Relaxed point defects in Sr2Bi2O5 (Pnma)

Each is one defect in a periodic cell, named by the atoms that it adds and removes. Nearby atoms may have rearranged, and its site needn't be the most stable one. Unless it was free, the lattice is the bulk crystal's, which may come from another functional.

One Bi vacancy (Bi15O40Sr16, charge -3), loosely relaxed in r2SCAN:
71
Lattice="0 6.1847 -7.6714 0 -6.1847 -7.6714 -14.3883 0 0" pbc="T T T"
O -1.14 0.079 -14.493
O -6.089 -0.063 -14.342
O -12.955 -0.078 -12.684
Bi -10.021 1.554 -12.615
O -3.837 -1.513 -12.498
Sr -0.843 -1.52 -12.528
O -8.638 0.023 -12.429
Sr -6.532 1.517 -12.445
Bi -11.67 -1.672 -12.255
O -6.023 -0.082 -10.554
Sr -13.344 1.548 -10.569
O -10.745 1.567 -10.649
Bi -2.562 1.607 -10.641
O -5.921 3.13 -10.592
O -1.331 -3.093 -10.478
O -5.907 -3.032 -10.502
Sr -8.146 -1.57 -10.468
Bi -4.525 -1.507 -10.473
O -1.19 0.069 -10.542
O -1.144 3.081 -10.518
O -3.413 1.566 -8.688
O -12.765 2.885 -8.724
O -8.57 3.087 -8.74
Sr -14.337 4.672 -8.653
Bi -10.235 -4.819 -8.642
O -3.453 -4.709 -8.644
Sr -6.562 -4.638 -8.617
O -8.694 -3.202 -8.618
O -13.003 -2.947 -8.602
Bi -11.495 -1.521 -8.589
Sr -0.661 -1.507 -8.634
O -12.961 -0.069 -8.563
O -8.776 0.145 -8.587
Sr -6.561 1.53 -8.636
Bi -10.232 1.834 -8.581
Sr -13.458 -4.616 -6.794
O -1.319 -3.117 -6.793
Bi -4.57 -1.575 -6.792
O -1.288 0.098 -6.788
Sr -13.435 1.648 -6.778
O -1.18 3.092 -6.841
Bi -4.651 4.657 -6.81
Bi -2.636 -4.7 -6.688
O -5.993 -3.059 -6.651
Sr -8.263 -1.536 -6.718
O -5.972 -0.069 -6.724
Bi -2.64 1.648 -6.711
O -6.023 3.127 -6.703
Sr -8.329 4.576 -6.705
O -10.885 -1.576 -6.528
O -10.679 3.795 -6.262
Bi -9.876 1.6 -4.985
O -13.118 -2.991 -4.851
O -13.122 -0.037 -4.855
O -8.553 -3.182 -4.757
O -3.77 -1.508 -4.8
Sr -0.863 -1.509 -4.82
O -8.443 0.055 -4.757
Sr -6.394 1.513 -4.758
O -13.246 3.185 -4.761
O -8.365 2.973 -4.66
Bi -11.719 -1.506 -4.555
O -10.729 1.714 -3.025
Sr -8.05 -1.54 -2.909
Bi -2.614 1.491 -2.931
Sr -13.381 1.569 -2.855
Bi -4.486 -1.578 -2.785
O -5.905 -0.081 -2.842
O -1.129 0.07 -2.805
O -8.656 0 -1.057
O -12.609 0.265 -0.992

One Bi vacancy (Bi15O40Sr16, charge -2, atomic moments summing to 0.8 μB), loosely relaxed in r2SCAN:
71
Lattice="0 6.1847 -7.6714 0 -6.1847 -7.6714 -14.3883 0 0" pbc="T T T"
O -1.307 0.076 -14.433
O -6.005 -0.065 -14.32
O -12.994 -0.062 -12.644
Bi -9.993 1.554 -12.578
O -3.752 -1.52 -12.483
Sr -0.883 -1.529 -12.5
O -8.593 0.04 -12.411
Sr -6.487 1.526 -12.449
Bi -11.688 -1.663 -12.278
O -5.947 -0.074 -10.573
Bi -2.629 1.537 -10.648
Sr -13.372 1.566 -10.588
O -10.715 1.603 -10.6
O -5.839 3.136 -10.618
O -1.279 3.075 -10.556
O -1.319 -3.1 -10.46
O -5.863 -3.025 -10.525
Sr -8.049 -1.555 -10.501
Bi -4.467 -1.512 -10.472
O -1.179 0.078 -10.517
O -3.478 1.526 -8.68
O -13.079 3.055 -8.726
O -8.418 3.057 -8.731
Sr -0.489 4.674 -8.672
Bi -9.999 -4.753 -8.638
Sr -6.354 -4.651 -8.621
O -3.521 -4.67 -8.646
O -8.586 -3.193 -8.637
O -12.996 -2.995 -8.583
Bi -11.535 -1.524 -8.6
Sr -0.668 -1.515 -8.631
O -12.966 -0.031 -8.566
O -8.644 0.12 -8.626
Sr -6.352 1.548 -8.642
Bi -10.004 1.743 -8.583
Sr -13.558 -4.668 -6.779
O -1.337 -3.124 -6.806
Bi -4.557 -1.565 -6.805
O -1.29 0.096 -6.807
Sr -13.509 1.671 -6.753
O -1.312 3.075 -6.794
Bi -4.57 4.651 -6.793
Bi -2.731 -4.633 -6.668
O -5.978 -3.049 -6.651
Sr -8.214 -1.53 -6.694
O -5.963 -0.067 -6.704
Bi -2.713 1.575 -6.688
O -5.946 3.125 -6.671
Sr -8.263 4.579 -6.687
O -10.883 -1.557 -6.555
O -10.676 3.866 -6.296
Bi -9.874 1.603 -4.953
O -13.142 -3.003 -4.871
O -13.145 -0.034 -4.875
O -3.72 -1.509 -4.835
Sr -0.91 -1.515 -4.847
O -8.448 0.06 -4.752
Sr -6.376 1.521 -4.76
O -13.249 3.166 -4.755
O -8.533 -3.173 -4.749
O -8.364 2.979 -4.658
Bi -11.745 -1.511 -4.583
O -10.693 1.654 -2.971
Sr -7.959 -1.538 -2.914
O -5.828 -0.074 -2.881
O -1.277 0.077 -2.875
Sr -13.429 1.53 -2.864
Bi -2.692 1.564 -2.949
Bi -4.404 -1.569 -2.814
O -8.48 0.033 -1.052
O -13.021 0.067 -0.995

One interstitial Sr atom (Bi16O40Sr17, charge +1, atomic moments summing to 0.7 μB), relaxed in r2SCAN:
73
Lattice="0 6.1847 -7.6714 0 -6.1847 -7.6714 -14.3883 0 0" pbc="T T T"
O -5.977 -0.025 -14.471
O -1.136 0.078 -14.481
Sr -5.351 1.531 -12.659
Bi -10.349 1.563 -12.677
O -3.804 -0.726 -12.572
Sr -0.811 -1.516 -12.501
O -12.831 -0.007 -12.548
Bi -11.579 -1.652 -12.448
O -8.941 0.003 -12.44
Sr -7.906 1.506 -10.82
O -6.018 -0.043 -10.685
O -5.972 -3.048 -10.622
Sr -8.051 -1.737 -10.592
Bi -2.503 1.515 -10.635
O -5.996 3.047 -10.626
O -1.195 -3.147 -10.528
Bi -4.514 -1.545 -10.527
O -1.072 0.052 -10.525
Sr -13.343 1.546 -10.536
O -10.65 1.56 -10.52
O -1.103 3.016 -10.534
Bi -11.536 -1.525 -8.751
O -8.52 0.104 -8.781
O -8.467 2.969 -8.77
Bi -11.576 4.616 -8.764
Sr -6.261 -4.628 -8.7
O -3.414 -4.631 -8.678
O -8.499 -3.169 -8.684
Sr -0.654 -1.545 -8.656
O -3.42 1.585 -8.67
Sr -0.702 4.639 -8.66
Bi -9.901 -4.666 -8.59
O -12.931 -3.036 -8.637
O -12.952 -0.04 -8.598
O -12.998 3.142 -8.598
Bi -9.973 1.559 -8.463
Sr -5.985 1.529 -8.433
Bi -4.493 -1.561 -6.882
Sr -13.464 -4.638 -6.793
O -5.93 -3.05 -6.772
O -1.106 -3.14 -6.805
O -10.8 -1.411 -6.755
O -1.29 0.052 -6.792
O -10.809 4.526 -6.779
Bi -4.452 4.769 -6.815
Bi -2.537 -4.607 -6.726
Sr -8.114 -1.597 -6.718
Sr -13.61 1.549 -6.748
Bi -2.713 1.534 -6.657
O -1.331 3.063 -6.745
Sr -8.114 4.691 -6.725
O -5.938 -0.082 -6.629
O -5.791 3.192 -6.59
O -12.827 -3.088 -4.869
O -13.144 -0.073 -4.893
Bi -9.935 1.534 -4.917
O -13.126 3.164 -4.9
O -3.795 -2.205 -4.819
Sr -0.833 -1.567 -4.835
Bi -11.592 -1.432 -4.764
O -8.497 0.072 -4.8
Sr -6.396 1.542 -4.796
O -8.503 3.007 -4.85
O -8.895 -3.112 -4.748
O -5.807 -0.14 -3.033
Bi -2.647 1.576 -2.991
Bi -4.463 -1.706 -2.869
Sr -7.995 -1.403 -2.934
O -1.264 0.034 -2.89
Sr -13.439 1.548 -2.923
O -10.654 1.557 -2.915
O -8.457 0.059 -1.065
O -12.977 -0.064 -0.98

O in place of one Sr atom (Bi16O41Sr15, charge +4, atomic moments summing to 1.7 μB), loosely relaxed in r2SCAN:
72
Lattice="0 6.1847 -7.6714 0 -6.1847 -7.6714 -14.3883 0 0" pbc="T T T"
O -5.336 0.168 -14.358
O -1.413 0.317 -14.406
Bi -9.984 1.559 -12.597
O -3.601 -1.651 -12.521
O -8.54 0.075 -12.509
Bi -11.689 -1.569 -12.437
Sr -0.893 -1.588 -12.362
O -13.147 -0.167 -12.396
Sr -6.518 1.569 -12.385
O -5.925 -2.997 -10.674
O -5.851 -0.039 -10.657
O -5.87 3.178 -10.654
Sr -7.974 -1.504 -10.594
Sr -13.459 1.527 -10.589
O -10.685 1.5 -10.606
Bi -4.454 -1.554 -10.549
Bi -2.651 1.529 -10.544
O -1.206 -3.17 -10.443
O -1.249 0.018 -10.419
O -1.23 3.024 -10.441
Sr -6.313 -4.608 -8.821
O -3.66 -4.508 -8.656
O -8.491 -3.112 -8.667
O -12.891 -2.971 -8.717
Bi -11.546 -1.461 -8.692
O -8.419 0.085 -8.722
Sr -6.232 1.57 -8.682
O -8.467 3.063 -8.745
Bi -11.581 4.583 -8.69
Sr -0.637 -1.574 -8.618
O -12.994 -0.025 -8.594
Bi -9.857 1.554 -8.639
O -3.478 1.559 -8.555
O -12.957 3.077 -8.578
Sr -0.676 4.608 -8.608
Bi -9.872 -4.644 -8.529
O -1.22 -3.578 -6.776
Bi -4.402 -1.346 -6.835
Bi -4.354 4.451 -6.82
O -5.453 -3.206 -6.689
Sr -8.184 -1.464 -6.721
O -10.814 -1.425 -6.692
O -6.011 -0.113 -6.668
O -1.279 -0.028 -6.741
Sr -13.569 1.522 -6.727
O -1.255 3.045 -6.72
O -6.013 3.279 -6.673
O -10.813 4.609 -6.705
Sr -8.204 4.584 -6.726
Bi -3.678 -4.581 -6.601
Bi -2.644 1.519 -6.591
O -0.596 -4.757 -6.508
O -3.608 -1.496 -4.877
O -8.564 -3.123 -4.809
Bi -11.709 -1.502 -4.757
O -13.111 -0.022 -4.823
O -8.546 0.082 -4.755
Bi -9.999 1.532 -4.797
Sr -6.452 1.574 -4.832
O -13.001 3.053 -4.833
O -13.101 -2.969 -4.725
Sr -0.892 -1.536 -4.684
O -8.622 3.058 -4.731
O -5.871 -0.04 -3.005
Sr -7.958 -1.522 -2.919
Bi -4.438 -1.524 -2.893
Bi -2.649 1.556 -2.908
O -10.691 1.447 -2.801
Sr -13.443 1.523 -2.767
O -1.281 0.029 -2.744
O -12.998 -0.161 -1.027
O -8.418 0.073 -0.963

O in place of one Sr atom (Bi16O41Sr15, charge +3, atomic moments summing to 2.6 μB), loosely relaxed in r2SCAN:
72
Lattice="0 6.1847 -7.6714 0 -6.1847 -7.6714 -14.3883 0 0" pbc="T T T"
O -5.341 0.173 -14.35
O -1.402 0.339 -14.39
Bi -10.015 1.551 -12.585
O -3.584 -1.621 -12.532
O -8.552 0.068 -12.503
Bi -11.692 -1.592 -12.431
Sr -0.881 -1.584 -12.363
O -13.131 -0.167 -12.376
Sr -6.565 1.566 -12.38
O -5.89 -3.005 -10.687
O -5.846 -0.04 -10.657
O -5.857 3.171 -10.658
Sr -7.981 -1.525 -10.596
Sr -13.431 1.531 -10.575
O -10.674 1.505 -10.56
Bi -2.641 1.53 -10.551
Bi -4.443 -1.548 -10.548
O -1.228 -3.164 -10.438
O -1.233 0.028 -10.423
O -1.228 3.027 -10.442
Sr -6.339 -4.612 -8.836
O -8.456 -3.123 -8.677
O -12.934 -2.946 -8.741
Bi -11.551 -1.472 -8.693
O -8.408 0.079 -8.712
Sr -6.253 1.568 -8.684
O -8.444 3.054 -8.734
Bi -11.586 4.581 -8.691
O -3.657 -4.527 -8.631
Sr -0.643 -1.56 -8.62
O -12.993 -0.025 -8.579
Bi -9.849 1.551 -8.591
O -3.466 1.554 -8.565
O -12.98 3.089 -8.57
Sr -0.678 4.608 -8.613
Bi -9.868 -4.648 -8.533
O -1.223 -3.561 -6.756
Bi -4.388 -1.352 -6.847
Bi -4.342 4.463 -6.83
O -5.452 -3.209 -6.688
O -10.829 -1.461 -6.696
Sr -8.195 -1.489 -6.726
O -5.991 -0.117 -6.664
O -1.276 -0.021 -6.742
Sr -13.554 1.529 -6.719
O -1.26 3.052 -6.727
O -5.991 3.283 -6.669
O -10.832 4.591 -6.703
Sr -8.215 4.597 -6.73
Bi -3.703 -4.58 -6.576
Bi -2.643 1.523 -6.597
O -0.594 -4.733 -6.502
O -3.596 -1.515 -4.886
Bi -10.001 1.533 -4.852
O -8.575 -3.129 -4.805
Bi -11.704 -1.502 -4.755
O -13.117 -0.027 -4.824
O -8.545 0.074 -4.773
Sr -6.484 1.571 -4.837
O -13.065 3.08 -4.825
O -8.606 3.053 -4.755
O -13.113 -2.956 -4.7
Sr -0.884 -1.536 -4.689
O -5.844 -0.04 -3.019
Sr -7.967 -1.519 -2.922
Bi -4.426 -1.531 -2.889
Bi -2.659 1.554 -2.893
Sr -13.423 1.528 -2.77
O -10.672 1.475 -2.838
O -1.285 0.032 -2.749
O -13.014 -0.172 -1.044
O -8.397 0.065 -0.981

Sr in place of one Bi atom (Bi15O40Sr17, charge -2, atomic moments summing to 0.7 μB), loosely relaxed in r2SCAN:
72
Lattice="0 6.1847 -7.6714 0 -6.1847 -7.6714 -14.3883 0 0" pbc="T T T"
O -1.328 0.079 -14.381
O -5.976 -0.08 -14.302
O -3.659 -1.529 -12.486
O -13.108 -0.056 -12.472
Sr -6.482 1.54 -12.454
Bi -10.014 1.603 -12.54
Bi -11.693 -1.55 -12.412
Sr -0.906 -1.531 -12.448
O -8.59 0.09 -12.337
O -5.792 -3.059 -10.624
Sr -7.907 -1.561 -10.569
O -5.798 -0.068 -10.633
Bi -2.658 1.57 -10.589
O -10.704 2.132 -10.618
O -5.863 3.135 -10.614
O -1.291 -3.132 -10.481
Bi -4.379 -1.556 -10.491
O -1.256 0.068 -10.475
Sr -13.416 1.627 -10.531
O -1.279 3.069 -10.384
O -8.345 -3.21 -8.755
Bi -11.58 -1.558 -8.813
O -8.242 0.019 -8.696
O -8.404 2.983 -8.683
Bi -11.611 4.625 -8.709
Sr -6.25 -4.667 -8.645
O -3.519 -4.68 -8.625
O -13.051 -3.026 -8.593
Sr -0.694 -1.536 -8.607
Bi -9.817 1.423 -8.594
Sr -6.244 1.531 -8.63
O -3.519 1.537 -8.625
Bi -9.828 -4.636 -8.538
O -13.007 -0.06 -8.547
O -13.049 3.169 -8.502
Sr -0.719 4.654 -8.545
O -10.663 -1.713 -6.964
O -1.362 -3.126 -6.794
Sr -8.139 -1.558 -6.764
Bi -4.509 -1.557 -6.767
O -1.347 0.052 -6.777
Bi -4.536 4.635 -6.767
Sr -13.592 -4.569 -6.668
O -5.913 -3.064 -6.655
Sr -13.604 1.496 -6.662
O -1.366 3.039 -6.721
Sr -8.183 4.596 -6.707
O -10.848 4.691 -6.723
Bi -2.754 -4.622 -6.627
O -5.917 -0.063 -6.607
Bi -2.764 1.531 -6.624
O -5.927 3.125 -6.617
Bi -10.013 1.596 -4.922
O -13.16 3.198 -4.86
O -13.24 -3.112 -4.783
O -8.545 -3.124 -4.825
Sr -11.543 -1.558 -4.766
O -3.691 -1.563 -4.801
Sr -0.743 -1.531 -4.76
O -13.167 0.06 -4.768
Sr -6.502 1.511 -4.771
O -8.682 -0.001 -4.739
O -8.506 3.021 -4.738
Sr -7.992 -1.598 -2.875
O -5.89 -0.088 -2.938
Sr -13.406 1.518 -2.861
Bi -2.661 1.52 -2.922
Bi -4.444 -1.557 -2.819
O -10.673 1.486 -2.812
O -1.25 0.051 -2.723
O -8.426 0.015 -1.003
O -13.021 -0.063 -0.851
